Relaxed point defects in Li3Ga5N6 (R3m)

Each is one defect in a periodic cell, named by the atoms that it adds and removes. Nearby atoms may have rearranged, and its site needn't be the most stable one. Unless it was free, the lattice is the bulk crystal's, which may come from another functional.

Li in place of one N atom (Ga40Li25N47, charge +2), loosely relaxed in r2SCAN:
112
Lattice="-6.4899 -3.7469 8.0467 0 7.4939 8.0467 -6.4899 3.7469 -8.0467" pbc="T T T"
Li -6.52 3.782 -6.114
N -4.983 2.832 -5.386
N -8.074 2.862 -5.401
N -6.484 5.572 -5.401
N -6.53 1.917 -2.56
N -8.12 4.68 -2.581
N -4.905 4.684 -2.583
N -3.269 1.886 -2.461
N -6.514 7.508 -2.455
N -9.804 1.912 -2.387
Ga -8.144 2.829 -1.931
Ga -4.856 2.81 -1.939
Ga -6.509 5.662 -1.948
Li -10.045 2.043 -0.408
N -4.928 2.859 0.015
N -6.528 5.572 0.009
Li -6.515 7.508 -0.035
N -9.76 0.042 0.069
Li -3.241 1.889 0.117
N -8.168 2.808 0.07
Ga -6.483 1.918 0.455
Ga -8.121 4.686 0.477
Ga -4.92 4.696 0.474
Li -8.971 1.428 1.089
Li -6.497 0.002 1.938
Li -9.782 5.625 1.934
Li -3.267 5.633 1.944
Li -3.264 0.063 1.987
Li -4.8 2.811 1.969
Li -1.68 2.773 1.977
Li -6.516 5.769 1.966
Li -8.036 8.383 1.956
Li -5.01 8.374 1.966
Li -11.346 2.806 2.144
Li -9.796 -0.233 2.154
Li -7.954 2.974 2.154
N -8.066 -0.9 2.632
N -6.498 1.816 2.629
N -4.825 4.738 2.639
N -1.7 4.729 2.634
N -9.76 7.433 2.642
N -3.27 7.43 2.638
N -4.949 -0.89 2.68
N -11.312 4.702 2.653
N -8.189 4.772 2.661
N -9.727 1.872 2.887
N -3.252 1.896 2.907
N -6.518 7.511 2.963
Ga -11.41 0.904 3.548
Ga -1.612 0.923 3.536
Ga -4.914 0.967 3.492
Ga -3.254 3.807 3.539
Ga -8.082 0.92 3.552
Ga -9.732 3.81 3.55
Li -6.421 3.838 3.624
Ga -4.848 6.545 3.555
Ga -8.178 6.563 3.554
Ga -6.53 9.42 3.554
N -6.545 -1.846 5.43
N -4.917 0.973 5.432
N -8.113 0.939 5.465
N -9.752 3.778 5.465
N -3.271 3.781 5.467
N -11.356 6.564 5.467
N -8.168 6.572 5.489
N -4.871 6.559 5.48
N -1.662 6.564 5.47
N -6.512 3.761 5.583
Ga -4.924 -0.903 5.731
Ga -9.758 1.886 6
Ga -3.261 1.898 5.999
Ga -6.509 7.506 5.995
Ga -8.18 -0.933 6.112
Ga -6.525 1.932 6.113
Ga -11.402 4.678 6.098
Ga -8.105 4.675 6.108
Ga -4.919 4.681 6.12
Ga -1.627 4.686 6.107
Ga -9.766 7.509 6.116
Ga -3.268 7.539 6.121
N -6.481 -3.694 7.988
N -3.287 1.839 7.988
N -9.757 1.886 7.991
N -6.517 7.508 7.997
N -8.033 -0.9 8.06
N -6.481 1.783 8.059
N -11.336 4.737 8.056
N -8.185 4.708 8.062
N -4.858 4.71 8.073
N -1.691 4.72 8.061
N -3.265 7.467 8.074
Li -6.508 3.731 8.162
Ga -6.416 -1.763 8.506
Ga -4.926 0.811 8.499
Ga -8.114 0.937 8.524
Ga -9.773 3.786 8.522
Ga -3.275 3.782 8.516
Ga -8.148 6.526 8.499
Ga -4.853 6.546 8.494
Ga -11.364 6.561 8.524
Ga -1.668 6.562 8.516
Li -6.487 1.937 10.023
Li -8.08 4.62 10.016
Li -4.934 4.663 10.035
N -6.511 3.744 10.954
Ga -6.538 5.645 11.538
Li -6.53 0.023 11.646
Ga -8.168 2.788 11.587
Ga -4.85 2.804 11.583
Li -3.237 5.614 11.601
Li -9.779 5.51 11.675
Ga -6.515 3.751 14.045

Li in place of one N atom (Ga40Li25N47, charge +4), loosely relaxed in r2SCAN:
112
Lattice="-6.4899 -3.7469 8.0467 0 7.4939 8.0467 -6.4899 3.7469 -8.0467" pbc="T T T"
Li -6.535 3.781 -6.109
N -8.127 2.858 -5.39
N -4.933 2.869 -5.419
N -6.525 5.563 -5.398
N -6.577 1.912 -2.613
N -8.123 4.697 -2.55
N -4.918 4.699 -2.604
N -9.748 1.881 -2.541
N -3.263 1.92 -2.484
N -6.526 7.517 -2.462
Ga -4.897 2.838 -1.987
Ga -8.192 2.881 -1.852
Ga -6.511 5.677 -1.948
Li -3.281 1.928 -0.191
Li -6.523 7.515 -0.075
N -1.623 2.848 0.044
N -4.936 2.853 -0.038
N -6.523 5.598 0.007
N -9.751 -0.026 0.065
N -8.099 2.835 0.065
Li -9.762 1.89 0.296
Ga -6.491 1.918 0.433
Ga -4.927 4.697 0.405
Ga -8.1 4.691 0.497
Li -3.174 0.46 1.786
Li -6.397 -0.058 1.916
Li -4.687 2.815 1.853
Li -9.788 5.639 1.938
Li -3.304 5.653 1.911
Li -6.458 5.785 1.928
Li -4.992 8.317 1.929
Li -9.746 0.067 2.002
Li -11.358 2.807 1.992
Li -8.172 2.786 2.006
Li -1.705 2.79 1.996
Li -7.999 8.362 1.954
N -7.979 -0.911 2.639
N -6.443 1.739 2.635
N -8.198 4.714 2.626
N -1.713 4.736 2.627
N -11.325 4.741 2.651
N -4.834 4.735 2.659
N -3.272 7.438 2.655
N -9.788 7.481 2.651
N -9.73 1.873 2.89
N -3.264 1.937 2.974
N -6.519 7.512 2.995
Ga -11.414 0.956 3.527
Ga -9.78 3.786 3.527
Li -6.515 3.845 3.549
Ga -3.241 3.874 3.544
Ga -8.167 6.445 3.496
Ga -6.417 9.469 3.494
Ga -8.082 0.917 3.556
Ga -1.594 0.927 3.588
Ga -4.846 6.545 3.564
Ga -4.94 1.423 3.743
Li -8.297 8.546 4.59
N -9.771 3.784 5.443
N -8.188 6.614 5.436
N -6.526 -1.856 5.532
N -8.114 0.939 5.465
N -4.901 0.962 5.533
N -3.258 3.778 5.46
N -11.375 6.56 5.497
N -4.861 6.555 5.534
N -1.655 6.553 5.459
N -6.535 3.74 5.562
Ga -9.765 1.892 5.983
Ga -4.913 4.602 6.025
Ga -6.517 7.51 5.969
Ga -3.196 7.577 6.024
Ga -4.845 -0.949 6.122
Ga -3.226 1.911 6.066
Ga -11.414 4.675 6.099
Ga -8.148 4.695 6.061
Ga -1.623 4.684 6.114
Ga -8.167 -0.891 6.158
Ga -6.557 1.9 6.16
Ga -9.834 7.528 6.195
Li -6.551 3.751 7.869
N -9.762 1.887 7.974
N -3.265 1.894 8.025
N -8.185 4.717 8.01
N -4.87 4.682 8.026
Ga -4.818 6.527 7.978
N -6.499 7.497 7.985
N -3.249 7.495 8.023
N -0.031 7.497 8.026
N -4.926 -0.907 8.059
N -6.526 1.851 8.092
N -11.354 4.721 8.054
N -1.696 4.724 8.064
Ga -6.519 -1.829 8.514
Ga -8.124 0.942 8.538
Ga -4.923 0.936 8.513
Ga -9.776 3.79 8.453
Ga -3.256 3.799 8.526
Ga -11.358 6.541 8.544
Ga -8.154 6.533 8.481
Ga -1.677 6.539 8.529
Li -5.207 4.397 9.847
Li -8.025 4.517 9.899
Li -6.516 1.949 10.042
N -6.549 3.732 11.017
Li -3.337 5.68 11.486
Li -6.52 0.016 11.638
Ga -8.219 2.744 11.59
Ga -4.847 2.785 11.636
Li -9.827 5.598 11.593
Ga -6.944 5.44 11.789
Ga -6.513 3.713 14.115

Li in place of one N atom (Ga40Li25N47, charge -2), loosely relaxed in r2SCAN:
112
Lattice="-6.4899 -3.7469 8.0467 0 7.4939 8.0467 -6.4899 3.7469 -8.0467" pbc="T T T"
Li -6.508 4.036 -6.154
N -8.066 2.878 -5.409
N -4.969 2.878 -5.399
N -6.549 5.598 -4.926
N -6.503 1.921 -2.586
N -9.738 1.874 -2.536
N -3.261 1.877 -2.493
N -8.152 4.669 -2.506
N -4.861 4.662 -2.491
N -6.522 7.517 -2.277
Ga -8.145 2.814 -1.963
Ga -4.836 2.784 -1.91
Ga -6.51 5.635 -1.937
Li -9.899 1.956 -0.615
Li -6.506 7.505 -0.099
N -4.927 2.815 0.036
N -6.509 5.542 0.032
N -9.767 0.08 0.06
N -8.207 2.8 0.059
Li -3.169 1.897 0.214
Ga -6.552 1.919 0.457
Ga -8.153 4.693 0.465
Ga -4.899 4.67 0.466
Li -10.015 2.008 1.144
Li -6.518 0.014 1.901
Li -1.407 2.678 1.944
Li -9.978 5.499 1.905
Li -3.22 5.603 1.924
Li -3.236 0.074 1.968
Li -4.827 2.797 1.97
Li -6.516 5.748 1.956
Li -8.03 8.377 1.967
Li -4.989 8.389 1.959
Li -9.78 -0.046 2.088
Li -8.113 2.862 2.088
Li -11.78 3.049 2.295
N -8.076 -0.887 2.595
N -4.954 -0.887 2.58
N -6.516 1.818 2.592
N -8.223 4.737 2.642
N -4.801 4.725 2.624
N -1.651 4.699 2.619
N -9.77 7.417 2.633
N -3.248 7.416 2.623
N -3.233 1.88 2.838
N -9.739 1.877 3.006
N -6.51 7.507 2.959
N -11.365 4.747 3.102
Ga -4.911 0.949 3.449
Ga -8.08 0.916 3.544
Ga -3.202 3.763 3.485
Ga -8.208 6.526 3.515
Ga -4.832 6.535 3.533
Ga -6.514 9.468 3.513
Ga -11.43 0.941 3.629
Ga -1.629 0.915 3.624
Ga -9.778 3.806 3.63
Li -6.472 3.792 3.566
N -6.576 -1.874 5.311
N -4.915 1.005 5.325
N -3.255 3.785 5.418
N -1.665 6.543 5.419
N -8.089 0.919 5.457
N -6.5 3.766 5.538
N -8.155 6.544 5.461
N -11.365 6.602 5.538
N -4.863 6.556 5.458
N -9.715 3.753 5.554
Ga -4.958 -0.896 6.009
Ga -9.712 1.86 6.041
Ga -3.288 1.9 6.007
Ga -6.51 7.508 5.964
Ga -8.136 -0.971 6.096
Ga -6.487 1.922 6.091
Ga -11.377 4.699 6.115
Ga -8.073 4.667 6.135
Ga -4.906 4.669 6.099
Ga -9.752 7.517 6.086
Ga -3.25 7.535 6.104
Ga -1.656 4.701 6.152
N -7.899 -0.962 8.023
N -6.396 1.746 8.021
N -9.703 1.849 8.021
N -3.229 1.944 7.956
N -4.851 4.712 8.05
N -0.063 7.421 7.951
N -6.52 7.51 7.964
N -11.298 4.737 8.082
N -8.148 4.729 8.081
N -1.703 4.719 8.094
N -3.264 7.46 8.052
Ga -6.021 -1.744 8.208
Ga -4.798 0.532 8.213
Li -6.482 3.686 8.268
Ga -8.013 0.877 8.495
Ga -9.739 3.776 8.511
Ga -3.267 3.768 8.532
Ga -11.389 6.592 8.511
Ga -8.18 6.582 8.499
Ga -4.859 6.55 8.489
Ga -1.657 6.554 8.531
Li -6.29 1.773 9.998
Li -8.09 4.649 10.016
Li -4.927 4.633 10.016
N -6.49 3.732 10.885
Ga -8.111 2.764 11.535
Ga -6.526 5.648 11.488
Li -9.763 5.581 11.625
Li -3.25 5.624 11.577
Ga -4.852 2.825 11.67
Li -6.601 0.067 11.891
Ga -6.539 3.769 14.057

Li in place of one N atom (Ga40Li25N47, charge -4), loosely relaxed in r2SCAN:
112
Lattice="-6.4899 -3.7469 8.0467 0 7.4939 8.0467 -6.4899 3.7469 -8.0467" pbc="T T T"
Li -6.515 3.74 -6.092
N -4.943 2.841 -5.392
N -8.108 2.881 -5.431
N -6.497 5.546 -5.407
N -6.598 2.028 -2.648
N -8.09 4.705 -2.577
N -4.887 4.68 -2.593
N -3.18 2.039 -2.543
N -6.41 7.451 -2.517
N -9.752 1.885 -2.382
Ga -4.876 2.777 -2.01
Ga -8.164 2.868 -1.902
Ga -6.459 5.643 -1.881
N -6.582 0.053 -0.082
N -4.939 2.761 -0.09
N -3.217 0.024 -0.006
Li -9.742 1.879 0.045
N -9.712 5.619 -0.022
Li -3.238 1.895 0.059
N -8.095 2.888 0.057
N -6.43 5.588 0.058
Ga -6.528 1.898 0.455
Ga -4.852 4.578 0.506
Li -6.516 7.511 0.511
Ga -8.009 4.722 0.584
Li -6.288 -0.116 1.85
Li -3.454 -0.064 1.92
Li -4.761 2.569 1.87
Li -9.732 0.083 2
Li -1.692 2.733 2.004
Li -11.276 2.761 1.995
Li -8.184 2.763 1.999
Li -9.741 5.648 1.955
Li -8.256 8.513 1.985
Li -6.18 5.761 2.278
Li -3.516 5.778 2.258
Li -4.833 8.064 2.291
N -4.791 4.396 2.431
N -8.004 -0.886 2.618
N -6.478 1.759 2.615
N -11.294 4.732 2.642
N -9.793 7.459 2.617
N -8.175 4.739 2.655
N -1.709 4.736 2.653
N -6.727 7.632 2.653
N -3.255 1.788 2.915
N -9.729 1.873 2.932
N -4.918 -0.904 2.954
Ga -3.325 3.688 3.436
Ga -11.402 0.906 3.545
Ga -8.023 0.887 3.507
Ga -1.638 0.869 3.534
Li -6.42 3.698 3.496
Ga -9.729 3.803 3.542
Ga -8.138 6.628 3.475
Ga -6.558 9.355 3.471
Ga -4.916 0.896 3.624
Ga -4.984 6.63 4.764
Li -3.087 5.544 4.965
N -8.088 0.928 5.441
N -3.163 3.705 5.416
N -1.532 6.501 5.415
N -8.308 6.577 5.403
N -6.596 3.618 5.505
N -9.739 3.764 5.451
N -11.367 6.533 5.469
N -6.512 -1.862 5.553
N -4.884 0.959 5.554
Ga -6.677 7.597 5.936
Ga -9.733 1.871 6
Ga -3.215 1.881 6.039
Ga -5.019 4.568 5.976
Ga -8.091 4.711 6.036
Ga -3.21 7.693 5.98
Ga -4.861 -0.935 6.136
Ga -9.815 7.514 6.15
Ga -8.12 -0.882 6.165
Ga -6.536 1.862 6.166
Ga -11.356 4.648 6.163
Ga -1.446 4.581 6.175
Ga -4.82 6.537 7.568
N -9.735 1.874 7.962
N -4.872 4.656 8.038
N -8.109 4.77 7.957
N -12.965 7.475 8.026
N -8.072 -0.88 8.113
N -4.92 -0.906 8.097
N -6.518 1.814 8.114
Li -6.5 3.739 8.105
N -11.299 4.645 8.104
N -1.689 4.721 8.059
N -9.795 7.439 8.107
Ga -6.499 -1.849 8.542
Ga -4.893 0.934 8.542
Ga -3.297 3.787 8.496
Ga -8.153 6.578 8.501
Ga -1.68 6.583 8.498
Ga -8.16 0.966 8.642
Ga -9.636 3.786 8.552
Ga -11.338 6.444 8.635
Li -7.851 4.713 9.915
Li -4.914 4.905 9.965
Li -6.457 1.97 10.05
N -9.445 3.827 10.477
N -6.416 3.803 10.958
Ga -8.094 2.912 11.48
Li -9.655 5.587 11.543
Li -6.503 0.009 11.606
Ga -4.816 2.861 11.58
Li -3.284 5.647 11.719
Ga -6.476 5.687 11.671
Ga -6.478 3.726 14.088

Li in place of one N atom (Ga40Li25N47, charge +1, atomic moments summing to 0.7 μB), loosely relaxed in r2SCAN:
112
Lattice="-6.4899 -3.7469 8.0467 0 7.4939 8.0467 -6.4899 3.7469 -8.0467" pbc="T T T"
Li -6.536 3.786 -6.107
N -4.989 2.826 -5.381
N -8.088 2.852 -5.387
N -6.513 5.554 -5.314
N -6.535 1.918 -2.557
N -8.131 4.68 -2.557
N -4.897 4.686 -2.574
N -3.269 1.884 -2.464
N -9.814 1.92 -2.379
N -6.514 7.51 -2.441
Ga -8.158 2.828 -1.914
Ga -4.858 2.812 -1.938
Ga -6.509 5.659 -1.944
Li -10.097 2.068 -0.346
N -4.923 2.852 0.015
N -6.514 5.57 0.013
Li -6.512 7.507 -0.019
N -9.765 0.032 0.077
Li -3.234 1.888 0.114
N -8.169 2.816 0.08
Ga -6.489 1.926 0.455
Ga -8.127 4.704 0.463
Ga -4.91 4.693 0.474
Li -8.976 1.425 1.104
Li -6.512 0.005 1.936
Li -9.815 5.617 1.91
Li -3.249 5.623 1.938
Li -3.252 0.078 1.986
Li -1.632 2.742 1.97
Li -4.795 2.804 1.967
Li -6.519 5.761 1.968
Li -8.044 8.38 1.969
Li -5.006 8.378 1.972
Li -11.395 2.812 2.093
Li -7.974 2.979 2.147
Li -9.809 -0.226 2.156
N -8.068 -0.903 2.638
N -6.506 1.821 2.615
N -4.816 4.737 2.632
N -1.681 4.723 2.623
N -9.768 7.436 2.648
N -3.261 7.424 2.633
N -4.954 -0.883 2.653
N -11.316 4.701 2.688
N -8.197 4.777 2.654
N -9.734 1.869 2.878
N -3.248 1.893 2.899
N -6.52 7.507 2.963
Ga -4.915 0.964 3.48
Ga -9.758 3.811 3.542
Ga -3.235 3.801 3.522
Ga -4.844 6.543 3.547
Ga -8.192 6.559 3.549
Ga -11.428 0.913 3.553
Ga -8.089 0.921 3.553
Ga -1.61 0.918 3.564
Li -6.426 3.835 3.609
Ga -6.539 9.421 3.556
N -4.92 1.021 5.395
N -3.265 3.805 5.446
N -6.523 -1.83 5.452
N -8.116 0.941 5.464
N -9.751 3.773 5.464
N -11.36 6.565 5.479
N -8.175 6.579 5.485
N -4.873 6.568 5.473
N -1.665 6.565 5.454
N -6.515 3.786 5.567
Ga -4.924 -0.833 5.897
Ga -9.755 1.886 6.01
Ga -3.256 1.928 5.991
Ga -6.516 7.509 5.993
Ga -8.173 -0.936 6.116
Ga -6.533 1.952 6.092
Ga -11.398 4.678 6.107
Ga -8.114 4.683 6.106
Ga -4.914 4.691 6.114
Ga -1.624 4.693 6.115
Ga -9.776 7.523 6.126
Ga -3.266 7.536 6.12
N -6.465 1.79 8.036
N -9.737 1.873 7.997
N -3.253 1.914 7.972
N -6.526 7.511 7.997
N -0.045 7.465 7.983
N -8.015 -0.927 8.057
N -11.326 4.724 8.064
N -8.176 4.703 8.062
N -4.858 4.719 8.068
N -1.689 4.712 8.068
N -3.273 7.462 8.072
Li -6.501 3.73 8.151
Ga -4.871 0.765 8.305
Ga -6.366 -1.83 8.452
Ga -8.078 0.914 8.517
Ga -9.762 3.777 8.528
Ga -3.271 3.795 8.517
Ga -8.157 6.521 8.495
Ga -1.684 6.54 8.517
Ga -11.381 6.557 8.52
Ga -4.863 6.552 8.512
Li -6.428 1.907 9.992
Li -8.061 4.624 10.023
Li -4.946 4.649 10.033
N -6.502 3.749 10.962
Ga -8.148 2.777 11.574
Ga -4.847 2.792 11.596
Li -3.266 5.626 11.623
Ga -6.518 5.659 11.563
Li -6.525 0.016 11.659
Li -9.772 5.516 11.671
Ga -6.52 3.748 14.051

Li in place of one N atom (Ga40Li25N47, charge +3, atomic moments summing to 0.5 μB), loosely relaxed in r2SCAN:
112
Lattice="-6.4899 -3.7469 8.0467 0 7.4939 8.0467 -6.4899 3.7469 -8.0467" pbc="T T T"
Li -6.532 3.78 -6.111
N -8.119 2.847 -5.386
N -4.931 2.871 -5.422
N -6.528 5.562 -5.399
N -6.578 1.908 -2.613
N -8.127 4.698 -2.556
N -4.919 4.697 -2.599
N -9.753 1.885 -2.531
N -3.274 1.915 -2.477
N -6.526 7.516 -2.46
Ga -4.898 2.832 -1.976
Ga -8.192 2.877 -1.857
Ga -6.515 5.674 -1.949
Li -3.278 1.922 -0.159
Li -6.522 7.514 -0.069
N -4.942 2.846 -0.023
N -6.52 5.594 0.007
N -9.751 -0.025 0.061
N -8.1 2.834 0.062
Li -9.762 1.89 0.286
Ga -4.924 4.689 0.422
Ga -6.497 1.909 0.46
Ga -8.102 4.689 0.489
Li -3.245 0.37 1.825
Li -6.36 -0.077 1.949
Li -4.723 2.797 1.892
Li -9.785 5.638 1.937
Li -3.291 5.645 1.915
Li -6.465 5.772 1.932
Li -4.984 8.329 1.933
Li -9.755 0.072 2.001
Li -11.36 2.809 1.992
Li -8.176 2.793 2.009
Li -1.72 2.778 1.983
Li -8.008 8.367 1.957
N -8.007 -0.906 2.636
N -6.462 1.763 2.633
N -11.326 4.744 2.649
N -8.198 4.711 2.624
N -4.833 4.734 2.646
N -1.713 4.736 2.626
N -3.271 7.438 2.643
N -9.772 7.478 2.656
N -9.741 1.879 2.889
N -3.263 1.92 2.964
N -6.517 7.512 2.98
Ga -8.083 0.918 3.542
Ga -11.417 0.956 3.532
Ga -9.782 3.789 3.531
Ga -3.254 3.849 3.541
Ga -8.163 6.443 3.498
Ga -6.413 9.468 3.496
Ga -1.603 0.922 3.576
Li -6.498 3.8 3.554
Ga -4.844 6.544 3.553
Ga -4.927 1.226 3.678
Li -8.333 8.567 4.543
N -9.77 3.786 5.447
N -8.186 6.616 5.435
N -6.525 -1.853 5.524
N -8.116 0.94 5.454
N -4.904 0.957 5.525
N -3.263 3.782 5.457
N -11.376 6.564 5.491
N -4.863 6.555 5.505
N -1.662 6.556 5.457
N -6.537 3.753 5.569
Ga -9.762 1.89 5.982
Ga -3.243 1.911 6.044
Ga -4.916 4.623 6.032
Ga -6.51 7.505 5.975
Ga -3.216 7.567 6.031
Ga -8.168 -0.901 6.133
Ga -4.853 -0.945 6.125
Ga -6.548 1.907 6.135
Ga -11.414 4.679 6.098
Ga -8.144 4.699 6.072
Ga -1.627 4.687 6.107
Ga -9.83 7.531 6.189
Li -6.545 3.752 7.903
N -9.761 1.887 7.973
N -3.266 1.893 8.016
N -8.182 4.726 8.025
N -4.864 4.683 8.022
N -6.497 7.496 7.986
N -3.246 7.49 8.02
N -0.03 7.498 8.017
N -8.109 -0.899 8.075
N -4.924 -0.908 8.067
N -6.523 1.847 8.076
N -11.35 4.72 8.054
N -1.697 4.724 8.062
Ga -4.821 6.529 8.09
Ga -6.52 -1.828 8.51
Ga -8.119 0.938 8.529
Ga -4.924 0.937 8.51
Ga -9.767 3.791 8.471
Ga -3.26 3.795 8.528
Ga -11.357 6.544 8.535
Ga -8.149 6.543 8.507
Ga -1.676 6.542 8.529
Li -5.168 4.505 9.886
Li -8.03 4.56 9.94
Li -6.514 1.969 10.03
N -6.535 3.741 11.009
Li -3.43 5.732 11.483
Li -6.53 0.022 11.632
Ga -8.205 2.766 11.587
Ga -4.847 2.797 11.623
Li -9.781 5.605 11.6
Ga -6.77 5.527 11.724
Ga -6.521 3.726 14.092

Li in place of one N atom (Ga40Li25N47, charge -1, atomic moments summing to 0.6 μB), loosely relaxed in r2SCAN:
112
Lattice="-6.4899 -3.7469 8.0467 0 7.4939 8.0467 -6.4899 3.7469 -8.0467" pbc="T T T"
Li -6.507 4.025 -6.161
N -8.059 2.883 -5.417
N -4.969 2.877 -5.405
N -6.531 5.592 -4.988
N -6.507 1.917 -2.584
N -9.74 1.874 -2.54
N -3.278 1.872 -2.489
N -8.146 4.67 -2.511
N -4.869 4.663 -2.496
N -6.517 7.511 -2.308
Ga -8.141 2.812 -1.968
Ga -4.846 2.787 -1.907
Ga -6.508 5.636 -1.93
Li -9.904 1.954 -0.637
Li -6.507 7.506 -0.089
N -4.934 2.819 0.04
N -6.514 5.546 0.035
N -9.776 0.098 0.06
N -8.217 2.796 0.066
Li -3.176 1.897 0.186
Ga -6.551 1.916 0.459
Ga -8.145 4.686 0.476
Ga -4.904 4.669 0.479
Li -9.866 1.969 1.124
Li -6.51 0.02 1.906
Li -1.423 2.676 1.936
Li -9.896 5.558 1.944
Li -3.228 5.606 1.931
Li -3.24 0.08 1.972
Li -4.823 2.78 1.98
Li -6.513 5.754 1.962
Li -8.028 8.387 1.964
Li -4.994 8.386 1.96
Li -9.783 -0.064 2.101
Li -8.066 2.882 2.121
Li -11.714 2.996 2.297
N -8.082 -0.883 2.583
N -4.955 -0.893 2.592
N -6.505 1.814 2.618
N -4.803 4.724 2.631
N -1.66 4.699 2.622
N -9.758 7.429 2.634
N -3.253 7.417 2.627
N -8.207 4.745 2.653
N -3.24 1.873 2.87
N -9.743 1.883 2.996
N -11.343 4.755 3.001
N -6.506 7.512 2.961
Ga -8.081 0.917 3.544
Ga -4.91 0.932 3.486
Ga -3.207 3.762 3.496
Ga -8.19 6.543 3.528
Ga -4.833 6.536 3.539
Ga -6.512 9.467 3.514
Ga -11.428 0.93 3.629
Ga -1.617 0.92 3.615
Ga -9.77 3.813 3.619
Li -6.455 3.799 3.587
N -6.62 -1.898 5.274
N -4.914 0.936 5.388
N -3.259 3.767 5.434
N -1.669 6.536 5.427
N -8.095 0.92 5.459
N -9.726 3.758 5.54
N -8.154 6.546 5.469
N -4.864 6.548 5.464
N -11.367 6.592 5.519
N -6.501 3.749 5.558
Ga -4.992 -0.984 5.955
Ga -9.72 1.865 6.035
Ga -3.29 1.881 6.016
Ga -6.507 7.505 5.971
Ga -8.161 -0.969 6.074
Ga -6.489 1.905 6.105
Ga -11.382 4.697 6.117
Ga -8.078 4.665 6.133
Ga -4.908 4.662 6.106
Ga -1.651 4.69 6.143
Ga -9.754 7.509 6.081
Ga -3.257 7.529 6.108
N -7.908 -0.949 8.012
N -6.407 1.752 8.042
N -9.711 1.853 8.019
N -3.259 1.905 7.984
N -6.518 7.512 7.97
Ga -6.056 -1.675 8.101
N -11.308 4.742 8.079
N -8.164 4.739 8.076
N -4.847 4.712 8.055
N -1.695 4.73 8.086
N -3.257 7.462 8.056
Li -6.49 3.702 8.253
Ga -4.832 0.622 8.366
Ga -8.032 0.885 8.506
Ga -9.747 3.778 8.511
Ga -3.263 3.774 8.528
Ga -11.383 6.59 8.513
Ga -8.182 6.59 8.504
Ga -4.853 6.551 8.495
Ga -1.642 6.573 8.531
Li -6.35 1.82 10.022
Li -8.104 4.643 10.007
Li -4.924 4.634 10.015
N -6.497 3.724 10.877
Ga -8.126 2.769 11.543
Ga -6.545 5.639 11.459
Ga -4.849 2.823 11.65
Li -9.771 5.572 11.628
Li -3.243 5.626 11.568
Li -6.594 0.064 11.849
Ga -6.542 3.759 14.039
N -6.519 3.745 15.999

Li in place of one N atom (Ga40Li25N47, charge -3, atomic moments summing to 0.7 μB), loosely relaxed in r2SCAN:
112
Lattice="-6.4899 -3.7469 8.0467 0 7.4939 8.0467 -6.4899 3.7469 -8.0467" pbc="T T T"
Li -6.516 3.741 -6.1
N -4.946 2.842 -5.387
N -8.105 2.87 -5.448
N -6.497 5.542 -5.407
N -6.602 2.035 -2.627
N -8.095 4.709 -2.58
N -4.887 4.684 -2.582
N -3.183 2.054 -2.54
N -6.419 7.455 -2.51
N -9.75 1.885 -2.397
Ga -4.878 2.788 -1.993
Ga -8.176 2.877 -1.897
Ga -6.463 5.645 -1.88
N -6.595 0.061 -0.062
N -4.937 2.763 -0.07
Li -3.239 1.886 0.035
Li -9.745 1.88 0.059
N -8.102 2.888 0.06
N -6.432 5.583 0.065
Ga -6.532 1.917 0.477
Ga -4.852 4.582 0.515
Li -6.488 7.495 0.481
Ga -8.016 4.724 0.581
Li -6.326 -0.094 1.873
Li -3.446 -0.05 1.905
Li -4.762 2.58 1.88
Li -9.742 5.645 1.949
Li -9.746 0.096 2.005
Li -1.677 2.726 1.994
Li -11.278 2.763 1.995
Li -8.202 2.769 2.004
Li -8.198 8.482 2
Li -3.473 5.754 2.203
Li -6.193 5.737 2.271
Li -4.815 8.089 2.285
N -4.782 4.417 2.462
N -8.013 -0.883 2.62
N -6.485 1.765 2.617
N -11.291 4.733 2.643
N -9.778 7.46 2.604
N -8.176 4.74 2.661
N -1.7 4.731 2.652
N -6.653 7.59 2.788
N -4.921 -0.902 2.913
N -3.25 1.776 2.896
N -9.735 1.876 2.937
Ga -3.307 3.666 3.423
Ga -8.035 0.894 3.515
Ga -1.632 0.866 3.531
Li -6.431 3.685 3.502
Ga -8.153 6.602 3.5
Ga -6.543 9.383 3.496
Ga -11.406 0.913 3.554
Ga -4.915 0.89 3.614
Ga -9.736 3.803 3.552
Ga -5.018 6.655 4.823
Li -3.082 5.538 4.853
N -8.089 0.929 5.446
N -3.169 3.71 5.405
N -1.543 6.506 5.404
N -8.311 6.578 5.424
N -6.508 -1.86 5.539
N -4.885 0.955 5.541
N -6.606 3.616 5.508
N -9.743 3.768 5.462
N -11.37 6.535 5.467
Ga -5.016 4.548 5.935
Ga -3.189 7.704 5.929
Ga -9.731 1.875 6.009
Ga -3.22 1.88 6.032
Ga -6.707 7.618 5.973
Ga -4.857 -0.939 6.133
Ga -8.097 4.706 6.053
Ga -8.114 -0.88 6.16
Ga -6.535 1.858 6.161
Ga -1.46 4.588 6.169
Ga -11.362 4.651 6.165
Ga -9.826 7.521 6.154
Ga -4.878 6.56 7.683
N -9.732 1.872 7.976
N -3.226 1.88 8.018
N -4.859 4.678 7.98
N -8.107 4.768 7.976
N -3.24 7.489 7.968
N -8.071 -0.889 8.108
N -4.917 -0.908 8.091
N -6.511 1.815 8.109
Li -6.495 3.74 8.086
N -11.295 4.648 8.111
N -1.669 4.709 8.071
N -9.8 7.444 8.11
Ga -6.495 -1.851 8.535
Ga -4.89 0.93 8.534
Ga -3.287 3.792 8.491
Ga -8.172 6.573 8.523
Ga -1.686 6.571 8.485
Ga -8.147 0.958 8.633
Ga -9.637 3.785 8.561
Ga -11.344 6.449 8.631
Li -7.857 4.708 9.924
Li -6.444 1.958 10.041
Li -4.921 4.886 9.955
N -9.454 3.811 10.504
N -6.402 3.803 10.944
Ga -8.067 2.908 11.466
Li -9.648 5.605 11.547
Li -6.5 0.007 11.611
Ga -4.809 2.856 11.578
Li -3.281 5.646 11.699
Ga -6.47 5.69 11.66
Ga -6.48 3.73 14.08
N -6.487 3.726 16.065
